Relaxed crystal structures

YNi5Zn7 (Imm2), relaxed in r2SCAN:
{"group": "Imm2", "cell": {"a": 4.947, "b": 8.437, "c": 8.367}, "sites": [["Y", "2a", 0, 0, 0], ["Ni", "2b", 0, 0.5, 0.2901], ["Ni", "8e", 0.2489, 0.2497, 0.7667], ["Zn", "2a", 0, 0, 0.3508], ["Zn", "2a", 0, 0, 0.6644], ["Zn", "2b", 0, 0.5, 0.7425], ["Zn", "4d", 0, 0.2845, 0.5134], ["Zn", "4d", 0, 0.3474, 0.0251]]}

TiNi6Zn (P4/mmm), relaxed in r2SCAN:
{"group": "P4/mmm", "cell": {"a": 5.035, "c": 3.529}, "sites": [["Ti", "1a", 0, 0, 0], ["Ni", "2f", 0, 0.5, 0], ["Ni", "4k", 0.2501, 0.2501, 0.5], ["Zn", "1c", 0.5, 0.5, 0]]}

TbNiZn11 (C2/m), relaxed in r2SCAN:
{"group": "C2/m", "cell": {"a": 4.99, "b": 12.416, "c": 6.665, "beta": 111.93}, "sites": [["Tb", "2a", 0, 0, 0], ["Ni", "2d", 0, 0.5, 0.5], ["Zn", "2c", 0, 0, 0.5], ["Zn", "4e", 0.25, 0.25, 0], ["Zn", "8j", 0.1051, 0.3927, 0.2216], ["Zn", "8j", 0.1947, 0.1723, 0.3585]]}

YZn3Ga (I4mm), relaxed in r2SCAN:
{"group": "I4mm", "cell": {"a": 4.116, "c": 10.508}, "sites": [["Y", "2a", 0, 0, 0], ["Zn", "2a", 0, 0, 0.383], ["Zn", "4b", 0, 0.5, 0.2497], ["Ga", "2a", 0, 0, 0.6113]]}

Y2ZnAl3 (Cmce), no spin, relaxed in r2SCAN:
{"group": "Cmce", "cell": {"a": 8.967, "b": 15.519, "c": 7.174}, "sites": [["Y", "8e", 0.25, 0.2549, 0.25], ["Y", "8f", 0, -0.005, 0.2492], ["Zn", "8f", 0, 0.1672, 0.036], ["Al", "8f", 0, 0.331, 0.9743], ["Al", "16g", 0.2477, 0.0844, 1.0024]]}
